Crystal record: Nb4Cu3 (I4/mmm)

Nb4Cu3 was built from Ti4Ag3 (I4/mmm; itself a constructed crystal) by replacing Ag by Cu, then replacing Ti by Nb.

VASP relaxed the cell in r2SCAN, with PBE PAW potentials (Cu, Nb_sv), a 500 eV cutoff, Gaussian smearing of 0.1 eV. A copy was also relaxed with PBEsol (VASP), the machine-learned potential PET-OMAD-S and SOGGA (VASP).

Computing times, on virtual CPUs of a shared Intel Xeon server
Method | k-points | One run
r2SCAN (VASP) | 11×11×11 | 4.3 min on 8 CPUs
PBEsol (VASP) | 11×11×11 | 4.7 min on 2 CPUs
SOGGA (VASP) | 11×11×11 | 3.7 min on 2 CPUs
PET-OMAD-S | n/a | under 1 s on 1 CPU
One run is the wall time to compute the 7-atom cell from scratch, at fixed geometry with those k-points, plus any analysis of its bands, orbitals and charges, which differs between methods.

The cell's proportions changed by 41% as it relaxed. A machine-learned potential finds that this structure, once disturbed, distorts and gains at least 5 meV per atom. SOGGA is a GGA for solids, which keeps the gradient expansion to second order. The density of states is a broadened average over interpolated bands, and can be 20% or more from the value at the Fermi level itself.

The crystal is tetragonal, I4/mmm (No. 139), with a = 2.760 Å, c = 28.209 Å. Its sites are Nb 4e (0, 0, 0.1534), 4e (0, 0, 0.4300); Cu 2a (0, 0, 0), 4e (0, 0, 0.2774).

Formation energy (eV/atom): r2SCAN gives 0.054, PBEsol gives 0.057, PET-OMAD-S gives 0.066, SOGGA gives 0.061
Volume per atom (Å³): r2SCAN gives 15.35, PBEsol gives 15.00, PET-OMAD-S gives 14.98, SOGGA gives 14.88
Density of states at E_F (states/eV per atom): r2SCAN gives 0.83, PBEsol gives 0.91, SOGGA gives 0.89

It has no band gap in r2SCAN, and the states at the Fermi level are mainly Nb d.

At 0 K, PET-OMAD-S finds almost no stiffness against one strain. In r2SCAN it is unstable against its elements.